Relaxed structures: Pb(111) on W2C(111) (ζ-Fe2N structure)

The metal film is strained to fit the substrate, and the learned potential PET-MAD placed it. DFT then relaxed the substrate's upper half and the film's two nearest planes, with the rest of the film rigid.

The strained film alone (56 Pb atoms), relaxed in r2SCAN+rVV10:
56
Lattice="7.0126 0 0 -2.479 20.9901 0 0 0 30.1658" pbc="T T F"
Pb 2.103 4.173 15.846
Pb -1.811 16.153 15.847
Pb 0.402 1.16 15.871
Pb 3.918 1.216 15.884
Pb 5.601 4.188 15.864
Pb 0.205 7.161 15.879
Pb 3.738 7.194 15.88
Pb 1.88 10.159 15.864
Pb 5.403 10.163 15.859
Pb 0.03 13.137 15.884
Pb 3.543 13.154 15.882
Pb 1.657 16.159 15.883
Pb 3.296 19.149 15.913
Pb -0.193 19.152 15.868
Pb 2.291 2.231 18.586
Pb 5.799 2.241 18.566
Pb 0.426 5.229 18.593
Pb 3.943 5.223 18.57
Pb 2.081 8.22 18.572
Pb 5.581 8.227 18.587
Pb 0.229 11.227 18.569
Pb 3.73 11.223 18.589
Pb -1.614 14.227 18.581
Pb 1.898 14.221 18.582
Pb 0.028 17.232 18.581
Pb 3.536 17.213 18.592
Pb -1.834 20.219 18.604
Pb 1.68 20.225 18.554
Pb 2.431 -0.002 21.586
Pb 5.937 -0.002 21.586
Pb 0.574 2.997 21.586
Pb 4.081 2.997 21.586
Pb 2.224 5.995 21.586
Pb 5.73 5.995 21.586
Pb 0.367 8.994 21.586
Pb 3.873 8.994 21.586
Pb 2.016 11.993 21.586
Pb 5.523 11.993 21.586
Pb 0.16 14.991 21.586
Pb 3.666 14.991 21.586
Pb -1.697 17.99 21.586
Pb 1.809 17.99 21.586
Pb 0.644 0.998 24.446
Pb 4.15 0.998 24.446
Pb 2.293 3.996 24.446
Pb 5.799 3.996 24.446
Pb 0.436 6.995 24.446
Pb 3.942 6.995 24.446
Pb 2.086 9.994 24.446
Pb 5.592 9.994 24.446
Pb 0.229 12.992 24.446
Pb 3.735 12.992 24.446
Pb -1.628 15.991 24.446
Pb 1.878 15.991 24.446
Pb 0.021 18.989 24.446
Pb 3.528 18.989 24.446

The substrate's slab alone (36 C and 72 W atoms), relaxed in r2SCAN+rVV10:
108
Lattice="7.0126 0 0 -2.479 20.9901 0 0 0 30.1658" pbc="T T F"
C 0.563 4.571 5.5
C 4.412 11.567 5.5
C 1.248 18.564 5.5
C 2.204 1.266 5.622
W 0.336 6.705 5.623
C -0.96 8.263 5.622
W 4.184 13.702 5.623
C 2.888 15.259 5.622
W 1.021 20.699 5.623
W 2.642 4.711 5.773
W -0.522 11.707 5.773
W 3.327 18.704 5.773
W 5.583 4.457 6.158
W 2.419 11.454 6.158
W -0.745 18.451 6.158
C 5.733 2.38 6.342
C 4.114 6.001 6.308
C 2.569 9.376 6.342
C 0.95 12.998 6.308
C -0.594 16.373 6.342
C -2.213 19.995 6.308
W 0.819 2.601 6.373
W 4.668 9.598 6.373
W 1.504 16.594 6.373
W 3.662 2.369 6.717
W 0.498 9.366 6.717
W 4.347 16.362 6.717
W 5.795 0.372 6.924
W 2.631 7.369 6.924
W -0.533 14.365 6.924
W 1.677 0.063 7.44
W 5.526 7.06 7.44
W 2.362 14.056 7.44
W 0.806 5.139 7.73
W 4.655 12.136 7.73
W 1.491 19.133 7.73
W 3.631 4.931 8.267
W 0.467 11.927 8.267
W 4.316 18.924 8.267
W 5.86 3.022 8.517
W 2.696 10.019 8.517
W -0.468 17.016 8.517
C 3.779 2.855 8.732
C 2.195 6.405 8.719
C 0.615 9.852 8.732
C -0.969 13.402 8.719
C 4.464 16.849 8.732
C 2.88 20.398 8.719
W 1.697 2.727 8.983
W 5.546 9.723 8.983
W 2.382 16.72 8.983
W 3.946 0.824 9.302
W 0.782 7.821 9.302
W 4.631 14.818 9.302
C 1.859 0.703 9.532
C 0.277 4.201 9.532
C 5.708 7.7 9.532
C 4.126 11.198 9.532
C 2.544 14.696 9.532
C 0.962 18.195 9.532
W 6.782 0.568 9.736
W 3.618 7.565 9.736
W 0.454 14.561 9.736
W 5.833 5.633 10.061
W 2.669 12.629 10.061
W -0.495 19.626 10.061
W 1.762 5.299 10.502
W -1.402 12.295 10.502
W 2.447 19.292 10.502
W 3.97 3.547 10.732
W 0.806 10.544 10.732
W 4.655 17.541 10.732
W -0.267 3.204 11.275
W 3.582 10.201 11.275
W 0.418 17.198 11.275
W 2.014 1.279 11.578
W 5.862 8.276 11.578
W 2.698 15.273 11.578
C -0.086 1.092 11.737
C 3.763 8.089 11.737
C 0.599 15.086 11.737
W 4.801 0.987 11.975
W 1.637 7.984 11.975
W -1.526 14.98 11.975
W 3.931 6.013 12.231
W 0.767 13.009 12.231
W 4.616 20.006 12.231
W -0.288 5.76 12.557
C 1.823 6.029 12.635
W 3.561 12.756 12.557
C -1.341 13.025 12.635
W 0.397 19.753 12.557
C 2.508 20.022 12.635
C 3.407 2.403 12.687
C 0.243 9.4 12.687
C 4.092 16.397 12.687
W 1.976 3.95 12.846
W -1.188 10.947 12.846
W 2.661 17.944 12.846
W 4.883 3.692 13.255
W 1.719 10.689 13.255
W -1.445 17.685 13.255
C -0.033 3.895 13.539
C 3.816 10.892 13.539
C 0.652 17.889 13.539
W 0.088 1.892 13.554
W 3.937 8.889 13.554
W 0.773 15.885 13.554

The strained film alone (56 Pb atoms), relaxed in r2SCAN+rVV10:
56
Lattice="7.0126 0 0 -2.479 20.9901 0 0 0 30.1658" pbc="T T F"
Pb 0.294 1.074 15.659
Pb 3.8 1.074 15.659
Pb 1.943 4.072 15.659
Pb 5.45 4.072 15.659
Pb 0.087 7.071 15.659
Pb 3.593 7.071 15.659
Pb 1.736 10.07 15.659
Pb 5.242 10.07 15.659
Pb -0.121 13.068 15.659
Pb 3.385 13.068 15.659
Pb 1.528 16.067 15.659
Pb 5.035 16.067 15.659
Pb -0.328 19.065 15.659
Pb 3.178 19.065 15.659
Pb 2.119 2.183 18.375
Pb 5.626 2.183 18.375
Pb 0.263 5.182 18.375
Pb 3.769 5.182 18.375
Pb 1.912 8.181 18.375
Pb 5.418 8.181 18.375
Pb 0.055 11.179 18.375
Pb 3.561 11.179 18.375
Pb 1.705 14.178 18.375
Pb 5.211 14.178 18.375
Pb -0.152 17.176 18.375
Pb 3.354 17.176 18.375
Pb -2.009 20.175 18.375
Pb 1.497 20.175 18.375
Pb 2.208 0.057 21.398
Pb 5.714 0.057 21.398
Pb 0.351 3.056 21.398
Pb 3.858 3.056 21.398
Pb 2.001 6.055 21.398
Pb 5.507 6.055 21.398
Pb 0.144 9.053 21.398
Pb 3.65 9.053 21.398
Pb 1.793 12.052 21.398
Pb 5.3 12.052 21.398
Pb -0.063 15.05 21.398
Pb 3.443 15.05 21.398
Pb -1.92 18.049 21.398
Pb 1.586 18.049 21.398
Pb 0.42 1.057 24.258
Pb 3.927 1.057 24.258
Pb 2.07 4.056 24.258
Pb 5.576 4.056 24.258
Pb 0.213 7.054 24.258
Pb 3.719 7.054 24.258
Pb 1.863 10.053 24.258
Pb 5.369 10.053 24.258
Pb 0.006 13.051 24.258
Pb 3.512 13.051 24.258
Pb -1.851 16.05 24.258
Pb 1.655 16.05 24.258
Pb -0.202 19.049 24.258
Pb 3.305 19.049 24.258
